Relaxed structures: Fm-3m Rb2PtCl6(110) on F-43m GaAs(110)

1 cell of Rb2PtCl6(110) on 3 of GaAs(110), with [1-10] along [1-1-2]; the film is strained by −0.5% and −0.5% in the plane and +0.6% along its normal. The learned potential PET-MAD placed the film on the substrate, for up to three pairs of terminations. DFT then relaxed up to 6 Å on each side of the interface, with the rest of the substrate held and the rest of the film rigid, and the same atoms of each slab alone.

The interface (36 As, 36 Cl, 36 Ga, 6 Pt and 12 Rb atoms), relaxed in r2SCAN+rVV10:
126
Lattice="3.9949 5.6497 0 -7.9899 5.6497 0 0 0 60.48" pbc="T T F"
As -0.008 1.229 7.672
As -4.003 6.878 7.672
As -0.008 6.878 7.672
Ga -2.005 2.421 8.341
Ga -6 8.071 8.341
Ga -2.005 8.071 8.341
Ga -0.001 0.015 9.826
Ga -3.996 5.665 9.826
Ga -0.001 5.665 9.826
As -5.995 4.246 9.926
As -2 4.246 9.926
As 1.995 4.246 9.926
As -0.001 1.387 11.891
Ga -1.998 2.811 11.923
As -3.996 7.037 11.891
As -0.001 7.037 11.891
Ga -5.993 8.46 11.923
Ga -1.998 8.46 11.923
Ga 0 0 13.905
As -5.992 4.237 13.905
As -1.998 4.237 13.905
As 1.998 4.237 13.905
Ga -3.995 5.65 13.905
Ga 0 5.65 13.905
As 0 1.412 15.902
Ga -1.998 2.825 15.902
Ga 1.998 2.825 15.902
As -3.995 7.062 15.902
As 0 7.062 15.902
Ga -1.998 8.475 15.902
Ga 0 0 17.9
As -5.992 4.237 17.9
As -1.998 4.237 17.9
As 1.998 4.237 17.9
Ga -3.995 5.65 17.9
Ga 0 5.65 17.9
As 0 1.412 19.897
Ga -1.998 2.825 19.897
Ga 1.998 2.825 19.897
As -3.995 7.062 19.897
As 0 7.062 19.897
Ga -1.998 8.475 19.897
Ga 0 0 21.895
As -5.992 4.237 21.895
As -1.998 4.237 21.895
As 1.998 4.237 21.895
Ga -3.995 5.65 21.895
Ga 0 5.65 21.895
As 0 1.412 23.892
Ga -1.998 2.825 23.892
Ga 1.998 2.825 23.892
As -3.995 7.062 23.892
As 0 7.062 23.892
Ga -1.998 8.475 23.892
As -6.009 4.27 25.824
As -1.989 4.212 25.929
As 2.001 4.2 25.928
Ga -3.983 5.64 25.872
Ga 0.018 5.629 25.865
Ga 3.964 5.667 25.9
Ga -2.012 8.416 27.713
As 0.022 7.085 27.837
As 0.015 1.402 27.933
As -4.02 7.06 27.86
Ga -1.974 2.878 28.022
Ga 1.989 2.876 28.024
Ga -0.054 5.315 29.471
As -5.978 4.25 29.626
Ga -3.842 5.509 29.731
Ga 3.827 5.493 29.826
As -1.976 4.058 30.201
As 1.908 4.089 30.168
Cl -1.627 8.194 31.02
Cl -4.54 6.795 31.578
Cl 0.136 1.078 31.816
Pt -6.072 5.571 32.828
Cl -4.349 4.33 33.693
Rb 1.381 3.838 33.818
Rb -2.494 7.127 34.123
Cl -3.549 10.15 34.206
Cl 0.652 7.012 35.505
Cl -5.395 7.202 35.54
Cl -1.309 4.337 35.582
Rb -4.382 4.417 37.113
Rb -0.216 1.393 37.2
Cl 1.6 4.339 37.16
Pt -0.286 5.699 37.204
Cl -2.186 7.068 37.285
Cl -1.222 4.347 38.846
Cl 0.671 7.038 38.843
Cl -5.318 7.033 39.035
Cl -3.222 9.994 39.038
Cl -0.183 1.389 40.691
Cl -4.365 4.337 40.69
Rb 1.718 4.28 40.691
Pt -6.267 5.689 40.689
Rb -2.272 7.1 40.693
Cl -5.322 7.038 42.341
Cl -3.22 9.996 42.344
Cl -1.224 4.344 42.537
Cl 0.674 7.033 42.534
Rb -0.275 1.45 44.191
Rb -4.275 4.28 44.189
Cl 1.627 4.337 44.189
Pt -0.275 5.689 44.188
Cl -2.18 7.038 44.19
Cl -1.222 4.347 45.843
Cl 0.671 7.038 45.84
Cl -5.318 7.033 46.032
Cl -3.222 9.994 46.035
Cl -0.183 1.384 47.678
Cl -4.361 4.345 47.673
Rb 1.709 4.285 47.676
Pt -6.266 5.689 47.691
Rb -2.262 7.096 47.675
Cl -5.324 7.027 49.363
Cl -3.213 10.004 49.366
Cl -1.219 4.354 49.492
Cl 0.672 7.024 49.488
Rb -0.392 1.54 51.07
Rb -4.152 4.194 51.06
Cl 1.635 4.342 51.175
Pt -0.274 5.693 51.172
Cl -2.184 7.043 51.171
Cl -1.236 4.338 52.799
Cl 0.681 7.055 52.798

The strained slab of Fm-3m Rb2PtCl6(110) alone (36 Cl, 6 Pt and 12 Rb atoms), relaxed in r2SCAN+rVV10:
54
Lattice="3.9949 5.6497 0 -7.9899 5.6497 0 0 0 34.56" pbc="T T F"
Cl -5.312 7.041 6.94
Cl -3.23 9.986 6.94
Cl -0.184 1.385 8.582
Cl -4.361 4.34 8.579
Pt -6.267 5.687 8.564
Rb -2.398 7.189 8.648
Rb 1.849 4.186 8.652
Cl -5.32 7.027 10.243
Cl -3.218 9.997 10.243
Cl -1.219 4.347 10.37
Cl 0.67 7.025 10.368
Rb -0.265 1.443 12.039
Rb -4.279 4.28 12.036
Cl 1.63 4.344 12.046
Pt -0.275 5.687 12.032
Cl -2.179 7.03 12.043
Cl -1.221 4.343 13.687
Cl 0.672 7.034 13.684
Cl -5.317 7.029 13.877
Cl -3.22 9.99 13.88
Cl -0.181 1.385 15.533
Cl -4.364 4.333 15.532
Rb 1.719 4.276 15.532
Pt -6.266 5.685 15.531
Rb -2.271 7.096 15.534
Cl -5.32 7.034 17.183
Cl -3.218 9.993 17.186
Cl -1.223 4.34 17.378
Cl 0.676 7.029 17.375
Rb -0.274 1.446 19.033
Rb -4.273 4.276 19.031
Cl 1.628 4.333 19.03
Pt -0.274 5.685 19.029
Cl -2.179 7.035 19.031
Cl -1.221 4.343 20.684
Cl 0.672 7.034 20.681
Cl -5.317 7.029 20.874
Cl -3.22 9.99 20.877
Cl -0.182 1.38 22.519
Cl -4.36 4.341 22.514
Rb 1.71 4.281 22.517
Pt -6.265 5.685 22.532
Rb -2.261 7.093 22.516
Cl -5.323 7.023 24.204
Cl -3.212 10 24.207
Cl -1.217 4.35 24.333
Cl 0.673 7.021 24.329
Rb -0.391 1.536 25.912
Rb -4.151 4.191 25.901
Cl 1.637 4.338 26.017
Pt -0.272 5.689 26.014
Cl -2.183 7.039 26.013
Cl -1.234 4.334 27.641
Cl 0.682 7.051 27.639
